SrBe2P2 (P-3m1)

This crystal was modelled from SrMg2P2 (P-3m1; itself a constructed crystal) by replacing Mg by Be.

r2SCAN: meta-GGA DFT (our DFT code), gave the structure
HSE06: hybrid DFT (Quantum ESPRESSO), at the r2SCAN geometry
PBEsol: plane-wave DFT (our DFT code), relaxed for itself

Computing times, on virtual CPUs of a shared AMD EPYC server
Method | k-points | One run
r2SCAN (our DFT code) | 8×8×4 | 13 s on 1 CPU
PBEsol (our DFT code) | 8×8×4 | 8.2 s on 1 CPU
MS2 (GPAW) | 8×8×4 | not given
DSH (VASP) | 4×4×2 | not given
HSE06 (Quantum ESPRESSO) | 4×4×2 | not given
One run is the wall time to compute the 5-atom cell from scratch, at fixed geometry with those k-points, plus any analysis of its bands, orbitals and charges, which differs between methods. One run of DSH (VASP) leaves out the run for its permittivity.

The formation energy's elemental references include orthorhombic P. For the thermal conductivity, force constants were fitted to randomly displaced supercells, with k-meshes of their own, for the phonons' Boltzmann equation with three-phonon, four-phonon and isotope scattering. The crystal is perfect, ordered and at its 0 K volume, and conduction and scattering by electrons are left out. With r2SCAN or PBEsol, half of about 90 measured crystals came within a fifth and nine in ten within a factor of 2, not counting the softest and most anharmonic, for which no value is given. A random alloy can conduct several times less than an ordered one, and tens of times less if its masses differ widely. A learned potential lacks long-range dipole forces, and is typically 10 to 25% from DFT.

The crystal is trigonal, P-3m1 (No. 164), with a = 3.814 Å, c = 6.918 Å. Its sites are Be 2d (1/3, 2/3, 0.382); P 2d (2/3, 1/3, 0.295); Sr 1a (0, 0, 0).

At 0 K, r2SCAN finds no imaginary vibration at the zone centre.

Band gap (eV): r2SCAN gives 0.90, HSE06 gives 1.29, PBEsol gives 0.51
Formation energy (eV/atom): r2SCAN gives −0.801, PBEsol gives −0.706
Volume per atom (Å³): r2SCAN gives 17.43, PBEsol gives 16.93
Mean lattice thermal conductivity at 300 K (W/(m K)): r2SCAN gives 14.92

In r2SCAN the gap is indirect; the valence edge is mainly P p; the conduction edge is mainly Sr d and Be p. The machine-learned potential PET-OMAD-S+D3(BJ) disagrees on the mean lattice thermal conductivity at 300 K, giving 20.06 W/(m K). The cohesive energies that follow leave out zero-point motion and spin-orbit coupling. Auxiliary-field quantum Monte Carlo (AFQMC, in our DFT code with VASP) gives a cohesive energy of 3.96 ± 0.05 eV/atom at the r2SCAN geometry, while PBEsol gives 4.23, r2SCAN gives 4.06, Hartree-Fock gives 2.50 and the RPA on Hartree-Fock's orbitals gives 3.73.